Relaxed surfaces of BaK2Si8Ga4Te24 (P422)

Miller indices refer to the conventional cell with roughly a = 8.4 Å, c = 19.7 Å. A slab's termination, or an adsorbate's site, needn't be the most stable one. Unless it was free, the lattice is the bulk crystal's, which may come from another functional.

A (100) slab (2 Ba, 8 Ga, 4 K, 16 Si and 48 Te atoms), relaxed in r2SCAN+rVV10 with the first 33 atoms held:
78
Lattice="8.4375 0 0 0 19.742 0 0 0 31.3895" pbc="T T F"
Si 0 0 13.54
Ga 0 3.385 13.54
K 4.219 3.664 13.54
Si 0 6.624 13.54
Si 0 9.871 13.54
Si 0 13.118 13.54
K 4.219 16.078 13.54
Ga 0 16.357 13.54
Te 1.421 1.598 14.901
Te 1.387 8.247 14.884
Te 7.05 11.495 14.884
Te 7.017 18.144 14.901
Te 7.146 5.055 15.052
Te 1.292 14.687 15.052
Te 5.58 1.598 16.337
Te 2.857 18.144 16.337
Te 5.563 8.247 16.371
Te 2.875 11.495 16.371
Te 2.706 5.055 16.467
Te 5.731 14.687 16.467
Ba 0 0 17.758
Si 4.219 0 17.758
Ga 4.219 3.385 17.758
Si 4.219 6.624 17.758
Si 4.219 9.871 17.758
Si 4.219 13.118 17.758
Ga 4.219 16.357 17.758
Te 5.731 5.055 19.05
Te 2.875 8.247 19.146
Te 5.563 11.495 19.146
Te 2.706 14.687 19.05
Te 2.857 1.598 19.179
Te 5.58 18.144 19.179
Te 5.616 1.505 7.852
Te 2.937 5.094 7.853
Te 5.501 14.648 7.853
Te 2.822 18.237 7.852
Te 5.627 8.31 8.048
Te 2.81 11.432 8.048
Ga 4.309 3.396 9.205
Ga 4.128 16.346 9.205
Si 4.219 0 9.31
Si 4.283 6.613 9.331
Si 4.154 13.129 9.331
Ba 0 0 9.394
Si 4.219 9.871 9.42
Te 5.811 5.008 10.579
Te 2.627 14.734 10.579
Te 2.865 1.659 10.667
Te 5.572 18.083 10.667
Te 2.917 8.183 10.775
Te 5.521 11.559 10.775
Te 1.307 5.05 12.037
Te 7.13 14.692 12.037
Te 7.006 1.593 12.182
Te 7.048 8.245 12.202
Te 1.39 11.497 12.202
Te 1.432 18.149 12.182
Te 1.352 5.039 20.493
Te 7.086 14.703 20.493
Te 7.034 1.594 20.644
Te 7.047 8.234 20.577
Te 1.391 11.508 20.577
Te 1.403 18.148 20.644
Si 8.433 6.616 21.936
Si 0 9.871 21.904
Si 0.004 13.126 21.936
Ga 0.072 3.342 22.007
K 4.228 3.548 21.983
K 4.21 16.195 21.983
Ga 8.366 16.4 22.007
Si 0 0 22.056
Te 1.356 8.256 23.274
Te 7.082 11.486 23.274
Te 1.361 1.576 23.452
Te 7.169 5.054 23.452
Te 1.268 14.688 23.452
Te 7.077 18.166 23.452

A (210) slab (3 Ba, 12 Ga, 6 K, 24 Si and 72 Te atoms), relaxed in r2SCAN+rVV10 with the first 45 atoms held:
117
Lattice="18.8667 0 0 0 19.742 0 0 0 29.0505" pbc="T T F"
Te 3.767 1.598 12.256
Te 3.729 8.247 12.255
Te 3.718 14.687 12.448
Te 5.724 11.495 12.92
Te 5.693 18.144 12.898
Te 5.616 5.055 13.081
Te 13.686 5.055 13.516
Te 1.247 11.495 13.496
Te 1.225 18.144 13.527
Si 7.547 0 13.56
Ga 7.547 3.385 13.56
K 16.98 3.664 13.56
Te 1.408 5.055 13.604
Si 7.547 6.624 13.56
Si 7.547 9.871 13.56
Te 13.846 11.495 13.624
Si 7.547 13.118 13.56
K 16.98 16.078 13.56
Ga 7.547 16.357 13.56
Te 13.869 18.144 13.593
Te 9.477 5.055 14.039
Te 9.369 11.495 14.2
Te 9.4 18.144 14.222
Te 11.375 14.687 14.672
Te 11.327 1.598 14.864
Te 11.365 8.247 14.865
Ba 3.773 0 15.447
Si 13.207 0 15.447
Te 6.964 1.598 15.44
Ga 13.207 3.385 15.447
Si 13.207 6.624 15.447
Te 6.965 8.247 15.402
Si 13.207 9.871 15.447
Si 13.207 13.118 15.447
Te 6.772 14.687 15.392
Ga 13.207 16.357 15.447
Te 0.582 1.598 15.454
Te 0.582 8.247 15.491
Te 0.775 14.687 15.502
Te 15.087 1.598 16.029
Te 15.049 8.247 16.029
Te 15.038 14.687 16.222
Te 17.044 11.495 16.694
Te 17.013 18.144 16.671
Te 16.936 5.055 16.854
Te 15.636 1.488 7.876
Te 15.476 14.657 7.903
Te 15.746 8.319 8.023
Ba 18.712 19.692 8.286
Te 13.262 5.098 9.028
Te 13.097 18.253 9.081
Te 13.211 11.418 9.279
Ga 15.074 3.403 9.683
Ga 14.82 16.331 9.731
Si 14.993 0 9.811
Te 2.517 5.08 9.782
Si 15.126 6.616 9.767
Si 14.97 13.125 9.837
Te 2.555 18.237 9.83
Si 15.098 9.875 9.886
Te 2.497 11.513 9.871
Te 17.048 5.005 10.199
Te 16.857 11.58 10.508
Te 16.768 18.051 10.477
Te 0.079 14.731 10.845
Te 0.054 8.25 11.074
Te -0.001 1.66 11.153
Te 14.434 1.667 11.622
Te 14.149 14.721 11.639
Si 1.874 0.035 11.717
Te 8.122 1.561 11.677
Ga 1.985 3.434 11.673
Si 1.89 6.621 11.663
Te 8.156 8.248 11.741
Te 14.539 8.178 11.67
Si 1.89 9.872 11.677
Si 1.882 13.141 11.689
Te 8.199 14.682 11.712
Ga 1.927 16.368 11.67
Ba 11.312 0.002 11.774
Si 18.824 0 17.331
K 9.426 3.536 17.312
Te 6.198 5.017 17.288
Si 18.857 6.616 17.314
Si -0.001 9.87 17.328
Te 6.42 11.462 17.342
Te 12.577 11.498 17.262
Si 0.01 13.124 17.332
K 9.478 16.15 17.286
Ga 18.84 16.393 17.289
Te 12.624 18.147 17.292
Ga 18.851 3.347 17.352
Te 12.675 5.068 17.357
Te 6.385 18.155 17.382
Te 1.924 5.056 17.788
Te 1.812 11.485 18.008
Te 1.852 18.162 17.979
Te 3.905 14.659 18.39
Te 3.831 8.24 18.572
Te 3.859 1.551 18.656
Te 18.269 8.235 19.149
Si 5.697 9.844 19.14
Si 5.751 13.098 19.144
Te 18.186 1.577 19.183
Ga 5.766 3.319 19.216
Si 5.644 6.591 19.186
Te 18.17 14.701 19.172
Ga 5.701 16.37 19.218
Si 5.756 19.717 19.29
Te 7.479 8.198 19.801
Te 7.571 1.568 19.964
Te 7.539 14.672 19.955
K 1.925 3.501 20.847
K 2.057 16.178 20.866
Te 5.117 11.48 20.964
Te 5.159 5.027 21.106
Te 5.177 18.105 21.129

A (111) slab (2 Ba, 8 Ga, 4 K, 16 Si and 48 Te atoms), relaxed in r2SCAN+rVV10 with the first 28 atoms held:
78
Lattice="11.9324 0 0 5.9662 20.6238 0 0 0 28.0939" pbc="T T F"
Si 2.983 9.969 12.131
Si 8.949 9.969 12.131
K 5.966 0.056 12.251
Te 6.966 11.516 12.435
Te 3.014 4.746 12.57
Te 14.874 18.408 12.626
Te 10.932 11.425 12.734
Ga 8.949 13.069 13.068
Ga 14.915 13.069 13.068
Te 8.919 7.856 13.51
Te 12.948 14.792 13.545
Te 2.827 1.097 13.611
Te 4.951 14.767 13.625
Si 8.949 16.309 14.047
Si 14.915 16.309 14.047
Te 14.759 10.897 14.483
Te 6.982 17.826 14.549
Te 10.917 17.851 14.469
Te 8.919 4.138 14.584
Ga 8.949 19.549 15.026
Ga 14.915 19.549 15.026
Te 10.932 0.569 15.36
Te 3.014 7.248 15.524
Te 8.907 14.21 15.468
Te 6.966 0.479 15.658
K 5.966 11.938 15.842
Si 2.983 2.026 15.963
Si 8.949 2.026 15.963
Te 8.883 2.852 7.885
Te 16.925 19.585 8.636
Te 12.963 19.457 8.805
Te 2.985 5.866 8.876
Si 14.987 18.108 8.881
Ga 8.92 0.66 9.209
Te 15.252 15.778 9.299
Te 4.863 2.211 9.64
Te 0.936 2.264 9.833
Te 8.952 8.946 9.834
Ga 2.864 0.6 10.023
Si 8.943 3.71 10.245
Si 2.941 3.754 10.229
K 12.097 14.014 10.247
Te 9.08 18.832 10.567
Te 15.028 12.045 10.686
Te 7.012 5.255 10.78
Te 10.864 5.277 10.762
Si 8.934 6.828 11.209
Si 2.99 6.855 11.186
Ba 6.026 17.319 11.196
Te 9.099 1.589 11.637
Te 12.992 8.43 11.578
Te 4.915 8.407 11.689
Te 8.966 15.341 11.702
Te 4.915 3.587 16.404
Te 14.932 17.277 16.392
Te 1.059 3.564 16.516
Te 9.099 10.405 16.457
Si 2.99 5.14 16.908
Si 8.934 5.166 16.885
Ba 11.992 15.299 16.898
Te 7.012 6.739 17.314
Te 10.864 6.717 17.332
Te 9.061 20.573 17.408
Te 15.046 13.786 17.527
Si 8.943 8.284 17.849
K 6.131 18.604 17.847
Si 2.941 8.241 17.864
Ga 14.796 11.394 18.071
Te 8.952 3.048 18.26
Te 12.868 9.73 18.261
Te 4.863 9.783 18.454
Te 9.286 16.84 18.795
Ga 8.92 11.335 18.885
Te 2.985 6.129 19.218
Si 9.021 14.51 19.213
Te 6.997 13.161 19.289
Te 10.959 13.033 19.458
Te 8.883 9.142 20.209

A (102) slab (2 Ba, 8 Ga, 4 K, 16 Si and 48 Te atoms), relaxed in r2SCAN+rVV10 with the first 25 atoms held:
78
Lattice="8.4375 0 0 0 25.9713 0 0 0 27.7566" pbc="T T F"
K 4.219 9.48 11.967
Ga 0 9.693 12.148
Te 1.292 7.441 12.213
Si 0 22.783 12.237
Te 1.421 11.936 12.274
Te 7.05 24.89 12.27
Te 7.146 20.608 12.368
Te 5.563 2.355 13.251
Si 4.219 4.49 13.251
Te 5.731 6.522 13.288
Te 2.857 15.298 13.259
Ga 4.219 17.58 13.34
Te 2.706 19.688 13.443
Te 7.017 10.166 14.344
Si 0 12.266 14.347
Te 1.387 23.143 14.314
Si 0 25.251 14.347
Te 1.387 1.388 14.381
Te 7.017 14.365 14.351
Te 2.706 4.843 15.252
Ga 4.219 6.951 15.355
Te 2.857 9.233 15.436
Te 5.731 18.01 15.407
Si 4.219 20.042 15.444
Te 5.563 22.177 15.444
Te 1.256 2.47 7.73
Te 7.389 15.534 7.696
Te 6.959 19.825 7.896
Te 1.483 6.763 8.048
Si 8.04 17.682 8.372
Te 5.432 23.429 8.425
Si 0.513 4.529 8.483
Te 2.831 10.16 8.817
Te 2.902 14.781 9.034
Te 5.72 1.628 9.12
Ga 3.685 12.328 9.383
Si 4.703 25.388 9.465
Te 7.113 9.363 9.918
Te 1.419 18.143 9.995
Te 1.233 22.626 10.04
Te 7.109 5.066 10.062
Si 0.002 7.25 10.055
Ga 8.366 20.386 10.073
K 4.224 20.74 10.374
Si 4.225 2.035 11.136
Te 2.911 4.164 11.108
Te 5.602 12.875 11.137
Ba 0.004 15.01 11.102
Si 4.256 15.03 11.149
Te 5.574 17.189 11.11
Te 2.9 25.819 11.102
Te 7.059 3.914 16.256
Si 8.374 1.745 16.435
Te 1.224 17.138 16.381
Te 7.064 25.575 16.433
Te 1.36 12.574 16.492
Ga 8.436 14.818 16.578
K 4.159 15.007 16.686
Ba 0.045 9.317 17.506
Si 4.201 22.491 17.534
Te 2.875 24.689 17.532
Te 5.561 7.348 17.628
Si 4.213 9.485 17.578
Te 5.627 11.595 17.63
Te 2.858 20.382 17.553
Ga 0.41 4.438 18.031
Si 7.991 17.533 18.177
K 4.161 4.027 18.443
Te 1.194 2.038 18.595
Te 7.057 15.313 18.743
Te 1.412 6.471 18.964
Te 7.42 19.587 19.091
Si 4.656 25.159 19.181
Ga 3.655 12.221 19.297
Te 5.648 22.944 19.578
Te 2.843 9.778 19.684
Te 2.651 14.346 19.768
Te 5.454 1.16 20.134

A (211) slab (3 Ba, 12 Ga, 6 K, 24 Si and 72 Te atoms), relaxed in r2SCAN+rVV10 with the first 64 atoms held:
117
Lattice="18.8667 0 0 -7.5467 20.0994 0 0 0 30.5694" pbc="T T F"
Te 9.467 0.786 12.106
Te -0.055 17.405 12.314
Si 11.32 2.479 12.457
Si -1.887 12.529 12.457
Te 4.998 0.904 12.724
Te 10.738 10.925 12.718
Te 17.642 0.916 12.789
Te 4.355 10.942 12.805
Si -1.887 9.339 13.066
K -5.66 18.98 13.144
Ga 3.773 19.254 13.092
Te -0.045 11.043 13.333
Te 13.173 1.034 13.407
Te 15.1 4.294 13.438
Te 1.951 14.359 13.376
Ga -1.887 6.158 13.674
Si 3.773 16.073 13.7
Te -2.526 14.467 13.942
Te 4.356 4.404 14.016
Te 10.738 4.402 14.003
Te 10.073 14.491 14.068
Ba 7.547 2.834 14.31
Si 16.98 2.834 14.31
Si 3.773 12.883 14.31
Te 7.602 17.823 14.497
Te -0.007 4.512 14.582
Te 5.596 14.599 14.633
Te 1.843 8.063 14.743
Si 3.773 9.694 14.919
Ga 9.433 19.608 14.945
Te 9.912 8.144 15.171
Te 2.998 17.958 15.205
Te -2.366 8.161 15.257
Te -2.998 17.979 15.313
Ga 3.773 6.513 15.527
K 13.207 6.787 15.475
Si 9.433 16.427 15.553
Te 5.704 8.242 15.684
Te 1.92 1.494 15.813
Te 7.591 11.533 15.896
Te 11.265 18.114 16.02
Si 3.773 3.188 16.163
Si 9.433 13.237 16.163
Te 16.318 1.612 16.43
Te 3.191 11.633 16.424
Te 10.095 1.625 16.496
Te -3.191 11.65 16.512
Si 9.433 10.048 16.772
Ga -3.773 19.962 16.798
K 5.66 19.688 16.851
Te 11.275 11.751 17.039
Te 5.627 1.743 17.113
Te 7.554 5.002 17.144
Te -5.596 15.067 17.083
Ga 9.433 6.867 17.38
Si -3.773 16.781 17.406
Te 8.794 15.175 17.648
Te 3.191 5.11 17.709
Te 15.676 5.113 17.723
Te 2.526 15.199 17.774
Ba 0 3.542 18.016
Si 9.433 3.542 18.016
Si -3.773 13.592 18.016
Te -1.951 15.307 18.339
Te 11.955 16.601 7.863
Te 16.963 0.195 8.369
Te 11.947 10.31 9.139
Si -0.237 1.706 9.328
Ga 11.33 18.598 9.335
Te 1.815 0.459 9.693
Te 9.52 13.691 9.713
Te -0.786 3.968 9.835
Si 11.307 15.438 10.001
Te 11.888 3.633 10.298
Te -1.239 13.764 10.366
Si 11.343 12.229 10.646
Ba 15.089 2.187 10.684
Te -3.677 17.111 10.729
Te 9.487 7.334 10.827
Te 13.122 13.99 11.009
Si 11.338 8.989 11.198
Te -1.352 7.438 11.48
Te 10.471 17.36 11.451
Te 4.416 17.261 11.589
K 1.768 5.795 11.825
Ga 11.32 5.792 11.779
Si -1.854 15.705 11.832
Ga -2.082 18.801 11.823
Te 13.267 7.513 11.946
Te -3.717 10.817 12.158
Te 11.252 5.236 18.347
Te 0.009 18.534 18.329
Te 13.278 8.745 18.524
Ga 15.462 7.366 18.643
Ga 9.384 0.263 18.679
Si -3.733 10.455 18.692
Te 2.449 8.761 18.919
Te 8.938 8.888 18.95
Te -4.484 18.673 18.939
K 5.715 7.428 19.156
Si 1.894 17.131 19.274
Te 0.103 12.187 19.526
Te -1.81 9.095 19.624
Te 3.686 18.84 19.726
Si 1.917 13.91 19.849
Te -4.377 12.399 20.137
Te 8.85 2.359 20.156
K 5.613 0.635 20.442
Te 2.158 2.046 20.527
Si 1.92 10.705 20.478
Te 3.742 12.421 20.741
Te 0.014 5.65 20.921
Si 2.063 4.337 21.148
Ga 1.929 7.544 21.158
Te 1.337 15.837 21.361
Te 3.813 5.805 21.997
Te 1.397 9.553 22.652

A (101) slab (2 Ba, 8 Ga, 4 K, 16 Si and 48 Te atoms), relaxed in r2SCAN+rVV10 with the first 41 atoms held:
78
Lattice="8.4375 0 0 0 21.4695 0 0 0 32.6354" pbc="T T F"
Si 0 10.405 12.46
Ga 4.219 21.266 12.514
Te 5.563 4.812 13.149
Te 7.05 8.384 13.058
Te 2.857 19.064 13.118
Te 1.421 15.561 13.183
K 4.219 13.126 13.623
Ga 0 13.383 13.732
Si 4.219 2.775 13.787
Te 5.731 0.824 14.358
Te 2.875 7.8 14.426
Te 7.017 18.5 14.439
Te 1.292 11.253 14.467
Si 4.219 5.761 15.063
Si 0 16.496 15.063
Te 1.292 0.268 15.659
Te 2.875 3.722 15.7
Te 7.017 14.491 15.687
Te 5.731 10.697 15.768
Si 4.219 8.747 16.339
Ga 0 19.608 16.393
K 4.219 19.865 16.503
Te 1.421 17.43 16.943
Te 5.563 6.709 16.977
Te 2.857 13.927 17.008
Te 7.05 3.137 17.068
Ga 4.219 11.725 17.612
Si 0 1.117 17.666
Te 2.706 9.682 18.144
Te 1.387 6.125 18.345
Te 5.58 16.865 18.264
Te 7.146 20.549 18.44
Si 0 4.103 18.942
Ba 0 14.838 18.942
Si 4.219 14.838 18.942
Te 7.146 9.126 19.444
Te 1.387 2.081 19.54
Te 5.58 12.81 19.621
Te 2.706 19.993 19.741
Si 0 7.089 20.218
Ga 4.219 17.95 20.272
Te 1.145 3.461 7.922
K 4.089 1.513 8.738
Te 1.366 20.607 8.902
Ga 0.352 1.353 9.189
Te 2.872 17.262 9.237
Te 7.013 6.481 9.297
Si 8.334 4.445 9.89
Ga 3.713 15.05 10.319
Te 2.793 12.842 10.414
Te 5.588 20.189 10.483
Te 1.371 9.421 10.579
Te 6.996 2.418 10.686
Si 8.418 7.422 11.183
Si 4.227 18.172 11.169
Ba 0.064 18.307 11.183
Te 1.362 5.366 11.719
Te 7.111 12.415 11.721
Te 5.645 16.153 11.763
Te 2.716 1.838 11.97
Te 5.569 1.516 20.827
Te 7.077 5.057 20.828
Te 2.889 15.731 20.867
Te 1.418 12.212 20.969
K 4.225 9.658 21.383
Si 4.236 20.926 21.517
Ga 8.368 10.047 21.555
Te 2.937 4.588 22.105
Te 5.599 18.959 22.222
Te 1.234 7.917 22.262
Si 8.03 13.144 22.365
Te 7.386 15.402 22.36
Si 4.24 2.468 22.727
Te 2.891 0.491 23.408
Te 6.961 11.238 23.468
Si 4.688 5.485 23.6
Te 5.408 7.656 24.056
Te 5.68 3.461 24.576

A (113) slab (3 Ba, 12 Ga, 6 K, 24 Si and 72 Te atoms), relaxed in r2SCAN+rVV10 with the first 65 atoms held:
117
Lattice="11.9324 0 0 5.9662 26.6478 0 0 0 31.3413" pbc="T T F"
Te 7.018 6.533 12.319
Te 10.932 24.486 12.32
Te 10.881 6.492 12.364
Te 4.951 15.418 12.418
Te 12.948 15.474 12.356
Te 6.966 24.277 12.551
Te 9.105 10.209 13.017
Te 2.953 1.396 13.149
Te 14.874 19.135 13.076
K 5.966 11.911 13.209
Si 2.983 7.715 13.432
Si 8.949 7.715 13.432
Si 8.949 16.63 13.461
Si 14.915 16.63 13.461
Si 8.949 25.544 13.49
Si 14.915 25.544 13.49
K 11.932 21.348 13.712
Te 2.953 5.215 13.773
Te 8.907 14.124 13.845
Te 15.071 23.05 13.905
Te 12.933 8.982 14.37
Te 10.917 17.841 14.503
Te 7.018 0.078 14.602
Te 10.881 0.119 14.557
Te 4.966 8.773 14.601
Te 6.982 17.785 14.565
Te 8.98 3.803 15.331
Te 3.025 12.76 15.35
Te 8.793 21.706 15.387
Ga 2.983 10.114 15.607
Ga 8.949 10.114 15.607
Si 2.983 1.302 15.671
Si 8.949 1.302 15.671
Ba 11.932 14.626 15.671
Ga 8.949 19.137 15.734
Ga 14.915 19.137 15.734
Te 8.793 7.546 15.955
Te 14.957 16.492 15.992
Te 8.98 25.449 16.01
Te 1.052 2.526 16.739
Te 4.966 20.479 16.74
Te 4.914 2.485 16.784
Te 10.917 11.41 16.838
Te 6.982 11.467 16.776
Te 12.933 20.269 16.971
Te 3.139 6.202 17.437
Te 8.907 15.128 17.496
K 11.932 7.904 17.629
Te 14.885 24.036 17.569
Si 2.983 3.708 17.852
Si 8.949 3.708 17.852
Si 2.983 12.622 17.881
Si 8.949 12.622 17.881
Si 8.949 21.537 17.91
Si 14.915 21.537 17.91
K 5.966 17.341 18.132
Te 8.919 1.208 18.193
Te 2.941 10.117 18.265
Te 9.105 19.042 18.325
Te 6.966 4.975 18.79
Te 4.951 13.834 18.923
Te 10.932 4.765 19.021
Te 12.948 13.778 18.985
Te 7.018 22.719 19.022
Te 10.881 22.759 18.977
Te 10.354 1.469 7.625
Te 9.092 5.324 8.775
Te 3.373 0.353 8.989
Si 9.551 2.956 9.226
K 6.121 25.507 9.323
Si 3.159 2.561 9.697
Te 5.039 21.912 9.8
Te 6.899 12.78 9.976
Te 1.194 3.998 10.108
Te 5.038 4.027 10.312
Te 3.062 7.795 10.892
Te 8.935 16.776 10.943
Te 14.846 25.654 10.971
Si 3.056 5.326 11.268
Si 8.95 5.284 11.317
Ga 8.242 14.278 11.271
Ba 6.136 19.018 11.433
Te 9.284 20.442 11.355
Ga 15.686 23.236 11.409
Te 9.041 2.734 11.634
Te 2.792 11.422 11.582
Ga 14.892 13.809 11.822
Ga 8.984 22.815 11.891
Ga 14.882 15.435 19.535
Te 8.934 8.712 19.719
Te 8.879 26.482 19.74
Te 14.733 17.828 19.757
Ga 2.959 6.091 20.049
Si 8.944 23.933 20.048
Ga 8.945 6.052 20.112
Ga 8.28 14.956 20.079
Si 14.974 23.894 20.073
Ba 5.932 10.662 20.212
K 6.006 1.903 20.299
Te 2.847 3.507 20.354
Te 9.013 12.468 20.388
Te 15.03 21.427 20.442
Te 16.909 25.255 21.045
Te 12.921 7.444 21.212
Te 4.93 7.329 21.329
Te 13.068 25.094 21.305
Te 6.895 16.432 21.358
Si 2.978 8.784 21.734
Si 14.976 26.627 21.714
Si 8.456 8.476 22.143
Si 9.511 26.264 22.135
Te 8.948 2.203 22.385
Te 3.118 11.033 22.384
Te 9.089 23.886 22.589
Te 8.858 6.147 22.738
Te 7.409 10.118 23.442
Te 4.563 1.16 23.533

A (212) slab (3 Ba, 12 Ga, 6 K, 24 Si and 72 Te atoms), relaxed in r2SCAN+rVV10 with the first 52 atoms held:
117
Lattice="18.8667 0 0 3.7733 21.1353 0 0 0 26.9485" pbc="T T F"
Te 1.93 8.261 11.245
K 9.433 6.791 11.294
Ga 18.867 6.53 11.393
Te 18.285 11.729 11.378
Te 9.497 15.225 11.425
Si 11.32 16.969 11.443
Te 11.902 11.761 11.462
Te 15.148 18.832 11.921
Si 5.66 10.229 11.999
Te 7.502 11.953 11.963
Te 5.02 15.43 11.962
Ga 16.98 20.668 12.049
Te 17.62 15.476 12.082
Te 17.013 1.639 12.554
Si 18.867 3.368 12.602
Si 11.32 13.936 12.602
Te 13.143 15.682 12.62
Te 10.545 19.089 12.593
Te 4.548 19.128 12.696
Te 12.545 1.864 13.142
Te 6.322 1.888 13.204
Te 3.78 5.327 13.25
Ga 5.66 7.204 13.156
Si 16.98 17.643 13.205
Te 18.812 19.385 13.369
Ga 18.867 0.206 13.811
Te 1.853 2.112 13.791
Te 11.903 5.537 13.8
Te 18.284 5.532 13.787
Si 11.32 10.903 13.762
Te 9.39 9.266 13.874
K 13.207 21.081 13.911
Te 7.54 5.743 14.338
Te 17.459 9.421 14.281
Si 5.66 4.042 14.364
Ba 15.093 4.042 14.364
Te 5.181 9.453 14.363
Te 15.138 12.885 14.401
Si 16.98 14.61 14.364
K 1.887 8.138 14.818
Te 13.25 9.608 14.769
Ga 11.32 7.878 14.918
Te 10.738 13.076 14.903
Te 20.817 16.572 14.949
Te 4.355 13.108 14.986
Si 3.773 18.317 14.967
Te 7.602 20.179 15.445
Si 16.98 11.576 15.524
Te 18.822 13.3 15.488
Te 16.34 16.778 15.487
Ga 5.66 0.88 15.573
Te 10.073 16.824 15.607
Te 19.455 10.464 7.952
Te 17.016 13.953 8.054
Te 3.887 17.546 8.466
Te 6.243 14.087 8.56
Si 18.641 15.716 8.604
Te 18.16 17.995 8.591
Te 5.701 0.276 8.983
Si 18.891 12.601 9.105
Te 20.681 14.43 9.17
Te 11.978 17.729 9.151
Ga 5.545 19.394 9.238
Te 1.133 0.621 9.482
Te 11.378 3.982 9.63
Te 13.739 0.507 9.662
Si 7.337 1.968 9.673
Si 5.706 16.281 9.663
Te 7.6 17.947 9.718
Te 6.742 4.263 9.808
Te 16.982 7.878 10.241
Si 18.853 9.532 10.237
Te 9.398 0.795 10.273
Te 19.416 4.186 10.294
K 20.714 19.885 10.297
Ga 11.367 19.961 10.257
Ga 12.992 5.861 10.388
Ba 3.68 2.57 10.81
Si 13.185 2.663 10.795
Te 15.087 4.367 10.814
Te 6.167 8.085 10.773
Te 12.559 8.19 10.87
Te 3.801 11.544 10.919
Si 5.649 13.263 10.856
Si 11.285 4.716 16.144
Si 3.764 15.283 16.122
Te 21.924 20.433 16.146
Te 5.579 17.027 16.192
Te 9.41 2.991 16.254
Te 15.588 20.268 16.387
Ga 11.58 1.492 16.726
Te 5.061 3.222 16.696
Ga 16.99 8.564 16.699
Si 9.423 19.01 16.733
Te 15.097 6.68 16.84
Te 11.235 20.728 16.948
Te 17.339 3.086 17.126
K 1.791 1.602 17.222
Te 13.142 3.469 17.334
Si 17.184 5.447 17.29
Te 10.775 6.882 17.349
K 13.19 12.039 17.331
Si 3.836 12.277 17.322
Te 1.992 10.543 17.473
Te 4.307 6.728 17.57
Ba 7.508 5.649 17.698
Te 7.578 14.116 17.695
Ga 4.165 9.178 17.81
Si 9.347 15.967 17.834
Te 18.896 7.089 17.861
Te 16.502 10.819 17.884
Te 5.784 11.07 18.397
Te 3.204 14.434 18.428
Te 10.065 10.567 18.489
Si 9.551 12.845 18.46
Te 8.753 18.085 19.006
Te 11.137 14.629 19.092
